Relaxed surfaces of GaFe7Co4 (Cmmm)

Miller indices refer to the conventional cell with roughly a = 12.1 Å, b = 4.0 Å, c = 5.7 Å. A slab's termination, or an adsorbate's site, needn't be the most stable one. Unless it was free, the lattice is the bulk crystal's, which may come from another functional.

A (100) slab (8 Co, 14 Fe and 2 Ga atoms, net moment 50 μB), relaxed in RPBE with the first 12 atoms held:
24
Lattice="4.0951 0 0 0 5.7352 0 0 0 24.3738" pbc="T T F"
Fe 0 0 5.835
Fe 0 2.868 5.829
Co 2.048 1.433 5.933
Co 2.048 4.302 5.933
Co 0 1.458 7.827
Co 0 4.277 7.827
Fe 2.048 0 7.881
Fe 2.048 2.868 7.862
Ga 0 0 9.923
Fe 2.048 1.481 9.923
Fe 0 2.868 9.923
Fe 2.048 4.254 9.923
Fe 2.048 0 11.946
Co 0 1.454 11.997
Fe 2.048 2.868 11.976
Co 0 4.281 11.997
Fe 0 0 14.005
Co 2.048 1.439 13.983
Fe 0 2.868 13.995
Co 2.048 4.296 13.983
Fe 0 1.468 15.993
Fe 2.048 2.868 15.991
Fe 0 4.267 15.993
Ga 2.048 0 16.236

A (100) slab with H added as an adsorbate (16 Co, 28 Fe, 4 Ga and 1 H atoms, net moment 99.9 μB), relaxed in RPBE with the first 24 atoms held:
49
Lattice="4.0951 5.7352 0 -4.0951 5.7352 0 0 0 24.3738" pbc="T T F"
Fe 0 0 5.835
Fe 0 2.868 5.829
Fe 0 5.735 5.835
Fe 0 8.603 5.829
Co -2.048 4.302 5.933
Co 2.048 4.302 5.933
Co -2.048 7.168 5.933
Co 2.048 7.168 5.933
Co 0 1.458 7.827
Co 0 4.277 7.827
Co 0 7.193 7.827
Co 0 10.013 7.827
Fe -2.048 2.868 7.862
Fe 2.048 2.868 7.862
Fe -2.048 5.735 7.881
Fe 2.048 5.735 7.881
Ga 0 0 9.923
Fe 0 2.868 9.923
Fe -2.048 4.254 9.923
Fe 2.048 4.254 9.923
Ga 0 5.735 9.923
Fe -2.048 7.217 9.923
Fe 2.048 7.217 9.923
Fe 0 8.603 9.923
Fe -2.048 5.735 11.942
Fe 2.047 5.735 11.942
Co 0 1.455 11.996
Co 0 4.281 11.996
Co -0.001 7.187 11.994
Fe -2.045 8.603 11.976
Fe 2.046 8.603 11.975
Co -0.001 10.018 11.994
Fe 0.001 0.006 14.015
Fe 0.003 2.868 13.988
Co -2.049 4.294 13.976
Co 2.051 4.297 13.979
Fe 0.001 5.729 14.015
Co -2.044 7.174 13.979
Co 2.046 7.176 13.976
Fe 0.004 8.603 13.991
Fe 0.003 1.448 16.023
Fe -2.038 2.868 15.986
Fe 0.003 4.287 16.023
Fe -0.002 7.209 15.985
Fe -2.042 8.603 15.978
Fe -0.002 9.996 15.985
Ga -2.051 5.735 16.211
Ga 2.044 5.736 16.211
H -0.521 2.868 16.981

A (100) slab with H added as an adsorbate (16 Co, 28 Fe, 4 Ga and 1 H atoms, net moment 99.9 μB), relaxed in RPBE with the first 24 atoms held:
49
Lattice="4.0951 5.7352 0 -4.0951 5.7352 0 0 0 24.3738" pbc="T T F"
Fe 0 0 5.835
Fe 0 2.868 5.829
Fe 0 5.735 5.835
Fe 0 8.603 5.829
Co -2.048 4.302 5.933
Co 2.048 4.302 5.933
Co -2.048 7.168 5.933
Co 2.048 7.168 5.933
Co 0 1.458 7.827
Co 0 4.277 7.827
Co 0 7.193 7.827
Co 0 10.013 7.827
Fe -2.048 2.868 7.862
Fe 2.048 2.868 7.862
Fe -2.048 5.735 7.881
Fe 2.048 5.735 7.881
Ga 0 0 9.923
Fe 0 2.868 9.923
Fe -2.048 4.254 9.923
Fe 2.048 4.254 9.923
Ga 0 5.735 9.923
Fe -2.048 7.217 9.923
Fe 2.048 7.217 9.923
Fe 0 8.603 9.923
Fe -2.048 5.735 11.944
Fe 2.048 5.735 11.944
Co 0 1.454 11.993
Co 0 4.282 11.993
Co 0 7.19 11.992
Fe -2.045 8.603 11.976
Fe 2.045 8.603 11.976
Co 0 10.015 11.992
Fe 0 2.868 13.982
Co -2.047 4.293 13.981
Co 2.047 4.293 13.981
Fe 0 5.739 14.004
Co -2.048 7.177 13.981
Co 2.048 7.177 13.981
Fe 0 8.603 13.995
Fe 0 11.467 14.004
Fe 0 1.417 15.995
Fe -2.017 2.868 16.002
Fe 2.017 2.868 16.002
Fe 0 4.318 15.995
Fe 0 7.22 15.986
Fe 0 9.986 15.986
Ga -2.047 5.735 16.215
Ga 2.047 5.735 16.215
H 0 2.867 16.964

A (100) slab with H added as an adsorbate (16 Co, 28 Fe, 4 Ga and 1 H atoms, net moment 99.9 μB), relaxed in RPBE with the first 24 atoms held:
49
Lattice="4.0951 5.7352 0 -4.0951 5.7352 0 0 0 24.3738" pbc="T T F"
Ga -2.048 5.735 5.631
Ga 2.048 5.735 5.631
Fe 0 1.47 5.873
Fe -2.048 2.868 5.881
Fe 2.048 2.868 5.881
Fe 0 4.265 5.873
Fe 0 7.205 5.873
Fe 0 10 5.873
Fe 0 0 7.86
Fe 0 2.868 7.874
Co -2.048 4.296 7.888
Co 2.048 4.296 7.888
Fe 0 5.735 7.86
Co -2.048 7.175 7.888
Co 2.048 7.175 7.888
Fe 0 8.603 7.874
Co 0 1.453 9.868
Fe -2.048 2.868 9.9
Fe 2.048 2.868 9.9
Co 0 4.282 9.868
Fe -2.048 5.735 9.923
Fe 2.048 5.735 9.923
Co 0 7.188 9.868
Co 0 10.017 9.868
Fe -0.002 2.869 11.944
Fe -2.048 4.256 11.939
Fe 2.046 4.256 11.938
Fe -2.046 7.216 11.939
Fe 2.046 7.218 11.943
Fe -0.004 8.606 11.945
Ga -0.001 5.737 11.959
Ga 4.094 5.735 11.956
Co -0.004 1.461 14.037
Fe 2.045 2.868 14.002
Fe -2.051 5.74 13.986
Fe 2.037 5.736 13.986
Fe 2.038 8.608 14.004
Co -0.003 4.271 14.053
Co 0.003 7.199 14.052
Co -0.004 10.025 14.054
Co -2.062 4.326 15.925
Co 2.033 4.29 15.926
Co -2.037 7.171 15.928
Fe 0 5.737 16.04
Co 2.045 7.169 15.959
Fe -0.001 8.61 16.046
Fe -0.011 2.87 16.06
Fe 4.085 5.739 16.06
H -0.704 1.439 17.017

A (100) slab with Cl added as an adsorbate (1 Cl, 16 Co, 28 Fe and 4 Ga atoms, net moment 100.3 μB), relaxed in RPBE with the first 24 atoms held:
49
Lattice="4.0951 5.7352 0 -4.0951 5.7352 0 0 0 24.3738" pbc="T T F"
Ga -2.048 5.735 5.631
Ga 2.048 5.735 5.631
Fe 0 1.47 5.873
Fe -2.048 2.868 5.881
Fe 2.048 2.868 5.881
Fe 0 4.265 5.873
Fe 0 7.205 5.873
Fe 0 10 5.873
Fe 0 0 7.86
Fe 0 2.868 7.874
Co -2.048 4.296 7.888
Co 2.048 4.296 7.888
Fe 0 5.735 7.86
Co -2.048 7.175 7.888
Co 2.048 7.175 7.888
Fe 0 8.603 7.874
Co 0 1.453 9.868
Fe -2.048 2.868 9.9
Fe 2.048 2.868 9.9
Co 0 4.282 9.868
Fe -2.048 5.735 9.923
Fe 2.048 5.735 9.923
Co 0 7.188 9.868
Co 0 10.017 9.868
Fe 0 2.865 11.944
Fe -2.047 4.255 11.937
Fe 2.047 4.255 11.937
Fe -2.047 7.215 11.937
Fe 2.047 7.215 11.937
Fe 0 8.605 11.942
Ga 0 0.003 11.959
Ga 0 5.735 11.954
Co 0 4.271 14.035
Fe -2.052 5.742 13.985
Fe 2.052 5.742 13.985
Co 0 7.197 14.037
Fe -2.051 8.596 14
Fe 2.051 8.596 14
Co 0 10.017 14.035
Co 0 1.458 14.069
Co -2.047 4.305 15.907
Co 2.047 4.305 15.907
Fe 0 5.745 16.018
Co -2.013 7.166 15.961
Co 2.013 7.166 15.961
Fe 0 8.595 16.024
Fe 0 2.958 16.071
Fe 0 11.38 16.071
Cl 0 1.426 17.903

A (100) slab with Cl added as an adsorbate (1 Cl, 16 Co, 28 Fe and 4 Ga atoms, net moment 100.1 μB), relaxed in RPBE with the first 24 atoms held:
49
Lattice="4.0951 5.7352 0 -4.0951 5.7352 0 0 0 24.3738" pbc="T T F"
Fe 0 0 5.835
Fe 0 2.868 5.829
Fe 0 5.735 5.835
Fe 0 8.603 5.829
Co -2.048 4.302 5.933
Co 2.048 4.302 5.933
Co -2.048 7.168 5.933
Co 2.048 7.168 5.933
Co 0 1.458 7.827
Co 0 4.277 7.827
Co 0 7.193 7.827
Co 0 10.013 7.827
Fe -2.048 2.868 7.862
Fe 2.048 2.868 7.862
Fe -2.048 5.735 7.881
Fe 2.048 5.735 7.881
Ga 0 0 9.923
Fe 0 2.868 9.923
Fe -2.048 4.254 9.923
Fe 2.048 4.254 9.923
Ga 0 5.735 9.923
Fe -2.048 7.217 9.923
Fe 2.048 7.217 9.923
Fe 0 8.603 9.923
Fe -2.051 5.735 11.943
Fe 2.044 5.735 11.943
Co -0.004 1.461 12
Fe 2.046 2.868 11.977
Co -0.004 4.275 12
Co -0.004 7.184 11.99
Fe 2.042 8.603 11.976
Co -0.004 10.021 11.99
Fe -0.006 0.009 14
Fe -0.004 2.868 14.02
Co -2.053 4.288 13.978
Co 2.042 4.289 13.978
Fe -0.006 5.726 14
Co -2.053 7.182 13.978
Co 2.042 7.183 13.978
Fe -0.008 8.603 13.982
Fe -0.008 1.378 16.027
Fe 2.036 2.868 16.021
Fe -0.008 4.357 16.027
Fe -0.008 7.209 15.964
Fe 2.044 8.603 16.013
Fe -0.008 9.997 15.964
Ga -2.055 5.734 16.174
Ga 2.04 5.736 16.174
Cl 0.017 2.868 17.871

A (100) slab (16 Co, 28 Fe and 4 Ga atoms, net moment 100.2 μB), relaxed in RPBE with the first 24 atoms held:
48
Lattice="4.0951 5.7352 0 -4.0951 5.7352 0 0 0 24.3738" pbc="T T F"
Fe 0 0 5.835
Fe 0 2.868 5.829
Fe 0 5.735 5.835
Fe 0 8.603 5.829
Co -2.048 4.302 5.933
Co 2.048 4.302 5.933
Co -2.048 7.168 5.933
Co 2.048 7.168 5.933
Co 0 1.458 7.827
Co 0 4.277 7.827
Co 0 7.193 7.827
Co 0 10.013 7.827
Fe -2.048 2.868 7.862
Fe 2.048 2.868 7.862
Fe -2.048 5.735 7.881
Fe 2.048 5.735 7.881
Ga 0 0 9.923
Fe 0 2.868 9.923
Fe -2.048 4.254 9.923
Fe 2.048 4.254 9.923
Ga 0 5.735 9.923
Fe -2.048 7.217 9.923
Fe 2.048 7.217 9.923
Fe 0 8.603 9.923
Fe -2.048 5.735 11.945
Fe 2.048 5.735 11.945
Co 0 1.455 11.992
Fe -2.048 2.868 11.977
Fe 2.048 2.868 11.977
Co 0 4.28 11.992
Co 0 7.191 11.993
Co 0 10.014 11.993
Fe 0 -0.001 14.001
Fe 0 2.868 13.991
Co -2.047 4.296 13.981
Co 2.047 4.296 13.981
Fe 0 5.736 14.001
Co -2.048 7.175 13.981
Co 2.048 7.175 13.981
Fe 0 8.603 13.994
Fe 0 1.466 15.983
Fe -2.048 2.868 15.992
Fe 2.048 2.868 15.992
Fe 0 4.269 15.983
Fe 0 7.202 15.987
Fe 0 10.004 15.987
Ga -2.048 5.735 16.236
Ga 2.048 5.735 16.236
